Relaxed structures: Fm-3m NaI(100) on F-43m YPtSb(110)

3 cells of NaI(100) on 2 of YPtSb(110), with [011] along [1-10]; the film is strained by +2.9% and −3.0% in the plane and +0.3% along its normal. The learned potential PET-MAD placed the film on the substrate, for up to three pairs of terminations. DFT then relaxed up to 6 Å on each side of the interface, with the rest of the substrate held and the rest of the film rigid, and the same atoms of each slab alone.

The interface (18 I, 18 Na, 20 Pt, 20 Sb and 20 Y atoms), relaxed in r2SCAN+rVV10:
96
Lattice="4.6425 0 0 0 13.131 0 0 0 53.76" pbc="T T F"
Sb 2.32 6.561 6.655
Sb 2.32 13.127 6.655
Y 2.323 3.272 6.756
Y 2.323 9.838 6.756
Pt 0.002 4.957 6.95
Pt 0.002 11.523 6.95
Y 0 0.022 9.079
Pt 2.319 1.679 9.059
Sb 4.642 3.266 9.085
Y 0 6.588 9.079
Pt 2.319 8.244 9.059
Sb 4.642 9.832 9.085
Sb 2.321 0 11.397
Y 2.321 3.283 11.397
Pt 0 4.924 11.397
Sb 2.321 6.566 11.397
Y 2.321 9.848 11.397
Pt 0 11.49 11.397
Y 0 0 13.718
Pt 2.321 1.641 13.718
Sb 0 3.283 13.718
Y 0 6.566 13.718
Pt 2.321 8.207 13.718
Sb 0 9.848 13.718
Sb 2.321 0 16.04
Y 2.321 3.283 16.04
Pt 0 4.924 16.04
Sb 2.321 6.566 16.04
Y 2.321 9.848 16.04
Pt 0 11.49 16.04
Y 0 0 18.361
Pt 2.321 1.641 18.361
Sb 0 3.283 18.361
Y 0 6.566 18.361
Pt 2.321 8.207 18.361
Sb 0 9.848 18.361
Sb 2.321 0 20.682
Y 2.321 3.283 20.682
Pt 0 4.924 20.682
Sb 2.321 6.566 20.682
Y 2.321 9.848 20.682
Pt 0 11.49 20.682
Y 0 0 23.003
Pt 2.321 1.641 23.003
Sb 0 3.283 23.003
Y 0 6.566 23.003
Pt 2.321 8.207 23.003
Sb 0 9.848 23.003
Y 2.321 3.292 25.305
Pt 0 4.982 25.302
Sb 2.321 6.52 25.349
Y 2.321 9.835 25.343
Pt 0 11.533 25.305
Sb 2.321 13.062 25.334
Pt 2.321 1.622 27.401
Pt 2.322 8.181 27.468
Sb 0 3.268 27.616
Y 0 6.527 27.72
Sb 0 9.851 27.73
Y 0 13.118 27.703
Na 2.324 3.362 30.115
I 0.002 0.881 30.792
I 0.002 5.867 30.804
Na 2.323 8.102 30.782
Na 2.323 11.935 31.355
I 0.002 9.948 31.563
I 2.321 3.352 33.958
Na 0 1.205 34.298
Na 0 5.54 34.27
I 2.321 7.665 34.344
I 2.321 12.176 34.433
Na 0 9.859 34.53
I 0 1.167 37.546
Na 2.321 3.356 37.546
I 0 5.544 37.546
Na 2.321 7.732 37.546
I 0 9.921 37.546
Na 2.321 12.11 37.546
Na 0 1.167 40.746
I 2.321 3.356 40.746
Na 0 5.544 40.746
I 2.321 7.732 40.746
Na 0 9.921 40.746
I 2.321 12.11 40.746
I 0.002 1.167 43.905
I 0.002 5.544 43.905
I 0.002 9.921 43.905
Na 2.333 3.36 43.972
Na 2.333 7.737 43.972
Na 2.333 12.114 43.972
Na 0.007 1.168 47.006
Na 0.007 5.545 47.006
Na 0.007 9.922 47.006
I 2.327 3.355 47.184
I 2.327 7.732 47.184
I 2.327 12.109 47.184

The strained slab of Fm-3m NaI(100) alone (18 I and 18 Na atoms), relaxed in r2SCAN+rVV10:
36
Lattice="4.6425 0 0 0 13.131 0 0 0 30.24" pbc="T T F"
I 0.003 1.154 7.084
I 4.642 5.528 7.093
I 4.642 9.906 7.088
Na 2.339 3.344 7.261
Na 2.318 7.723 7.26
Na 2.325 12.098 7.261
Na 4.638 1.15 10.286
Na 0.006 5.524 10.285
Na 4.642 9.9 10.285
I 2.319 3.338 10.359
I 2.318 7.718 10.36
I 2.319 12.094 10.36
I 4.637 1.152 13.518
Na 2.315 3.34 13.518
I 4.637 5.529 13.518
Na 2.315 7.717 13.518
I 4.637 9.906 13.518
Na 2.315 12.094 13.518
Na 4.637 1.152 16.718
I 2.315 3.34 16.718
Na 4.637 5.529 16.718
I 2.315 7.717 16.718
Na 4.637 9.906 16.718
I 2.315 12.094 16.718
I 4.639 1.152 19.877
Na 2.327 3.344 19.944
I 4.639 5.529 19.877
Na 2.327 7.721 19.944
I 4.639 9.906 19.877
Na 2.327 12.098 19.944
Na 0.001 1.153 22.978
Na 0.001 5.529 22.978
Na 0.001 9.906 22.978
I 2.321 3.339 23.156
I 2.321 7.716 23.156
I 2.321 12.093 23.156
